Relaxed structures: LiLaAg2P2

In LiLaAg2P2, every La atom was replaced by Y or Lu. Each began in the structure of LiLaAg2P2, and the atoms and the lattice relaxed within its symmetry.

LiLaAg2P2 (P-3m1), relaxed in HSE06 (VASP):
{"group": "P-3m1", "cell": {"a": 4.305, "c": 7.014}, "sites": [["Ag", "2d", "1/3", "2/3", 0.1543], ["La", "1b", 0, 0, 0.5], ["Li", "1a", 0, 0, 0], ["P", "2d", "1/3", "2/3", 0.7465]]}

LiLaAg2P2 (P-3m1), relaxed in PBEsol (VASP):
{"group": "P-3m1", "cell": {"a": 4.255, "c": 6.906}, "sites": [["Ag", "2d", "1/3", "2/3", 0.1562], ["La", "1b", 0, 0, 0.5], ["Li", "1a", 0, 0, 0], ["P", "2d", "1/3", "2/3", 0.7493]]}

LiLaAg2P2 (P-3m1), relaxed in r2SCAN (VASP):
{"group": "P-3m1", "cell": {"a": 4.302, "c": 7.049}, "sites": [["Ag", "2d", "1/3", "2/3", 0.1575], ["La", "1b", 0, 0, 0.5], ["Li", "1a", 0, 0, 0], ["P", "2d", "1/3", "2/3", 0.7489]]}

LiYAg2P2 (P-3m1), relaxed in PBEsol (VASP):
{"group": "P-3m1", "cell": {"a": 4.184, "c": 6.691}, "sites": [["Ag", "2d", "1/3", "2/3", 0.1638], ["Li", "1a", 0, 0, 0], ["P", "2d", "1/3", "2/3", 0.7365], ["Y", "1b", 0, 0, 0.5]]}

LiYAg2P2 (P-3m1), relaxed in r2SCAN (VASP):
{"group": "P-3m1", "cell": {"a": 4.224, "c": 6.83}, "sites": [["Ag", "2d", "1/3", "2/3", 0.1628], ["Li", "1a", 0, 0, 0], ["P", "2d", "1/3", "2/3", 0.7353], ["Y", "1b", 0, 0, 0.5]]}

LiLuAg2P2 (P-3m1), relaxed in PBEsol (VASP):
{"group": "P-3m1", "cell": {"a": 4.16, "c": 6.605}, "sites": [["Ag", "2d", "1/3", "2/3", 0.1616], ["Li", "1a", 0, 0, 0], ["Lu", "1b", 0, 0, 0.5], ["P", "2d", "1/3", "2/3", 0.7288]]}

LiLuAg2P2 (P-3m1), relaxed in r2SCAN (VASP):
{"group": "P-3m1", "cell": {"a": 4.193, "c": 6.748}, "sites": [["Ag", "2d", "1/3", "2/3", 0.161], ["Li", "1a", 0, 0, 0], ["Lu", "1b", 0, 0, 0.5], ["P", "2d", "1/3", "2/3", 0.7279]]}

LiLuAg2P2 (P-3m1), held on the lattice of LiLaAg2P2, relaxed in HSE06 (VASP):
{"group": "P-3m1", "cell": {"a": 4.306, "c": 7.014}, "sites": [["Ag", "2d", "1/3", "2/3", 0.1731], ["Li", "1a", 0, 0, 0], ["Lu", "1b", 0, 0, 0.5], ["P", "2d", "1/3", "2/3", 0.7266]]}

LiLuAg2P2 (P-3m1), held on the lattice of LiLaAg2P2, relaxed in PBEsol (VASP):
{"group": "P-3m1", "cell": {"a": 4.255, "c": 6.906}, "sites": [["Ag", "2d", "1/3", "2/3", 0.1881], ["Li", "1a", 0, 0, 0], ["Lu", "1b", 0, 0, 0.5], ["P", "2d", "1/3", "2/3", 0.7288]]}

LiLuAg2P2 (P-3m1), held on the lattice of LiLaAg2P2, relaxed in r2SCAN (VASP):
{"group": "P-3m1", "cell": {"a": 4.302, "c": 7.05}, "sites": [["Ag", "2d", "1/3", "2/3", 0.1917], ["Li", "1a", 0, 0, 0], ["Lu", "1b", 0, 0, 0.5], ["P", "2d", "1/3", "2/3", 0.7264]]}
